Mg2Pd5P2 (P4/mmm)

The starting structure is a guess, made by putting other elements into another crystal's structure, and relaxing or resizing it with learned potentials.

r2SCAN: meta-GGA DFT (VASP), gave the structure
HSE06: hybrid DFT (VASP), relaxed for itself
PBEsol: plane-wave DFT (VASP), relaxed for itself

Computing times, on virtual CPUs of a shared Intel Xeon server
Method | k-points | One run
r2SCAN (VASP) | 8×8×4 | not given
r2SCAN (GPAW) | 8×8×4 | 4.7 min on 8 CPUs
PBEsol (VASP) | 8×8×4 | not given
r2SCAN+rVV10 (VASP) | 8×8×4 | not given
MS-B86bl (VASP) | 8×8×4 | not given
HSE06 (VASP) | 8×8×4 | not given
One run is the wall time to compute the 9-atom cell from scratch, at fixed geometry with those k-points, plus any analysis of its bands, orbitals and charges, which differs between methods. HSE06 (VASP) takes its exact exchange from every second k-point along each axis.

The formation energy's elemental references include orthorhombic P. HSE06 tends to make a metal's bands too wide and its moments too large, so a GGA is often nearer to measurement. The density of states is a broadened average over interpolated bands, and can be 20% or more from the value at the Fermi level itself.

The crystal is tetragonal, P4/mmm (No. 123), with a = 4.055 Å, c = 8.376 Å. Its sites are Mg 1a (0, 0, 0), 1b (0, 0, 1/2); P 2h (1/2, 1/2, 0.374); Pd 1c (1/2, 1/2, 0), 4i (0, 1/2, 0.237).

Property | r2SCAN | HSE06 | PBEsol
Formation energy (eV/atom) | −0.679 | −0.818 | −0.697
Volume per atom (Å³) | 15.30 | 15.29 | 15.07
Bulk modulus (GPa) | n/a | n/a | 147
Density of states at E_F (states/eV per atom) | 0.21 | 0.17 | 0.23
Shear modulus (GPa) | n/a | n/a | 53
Debye temperature from elasticity (K) | n/a | n/a | 350
Highest phonon at Γ (cm⁻¹) | n/a | n/a | 510

It has no band gap in r2SCAN, and the states at the Fermi level are mainly Pd d. It has none in HSE06 either. The machine-learned potential SevenNet-l3i5 has no result, as it relaxes the parent to another structure.

At 0 K, PBEsol finds no imaginary vibration at the zone centre.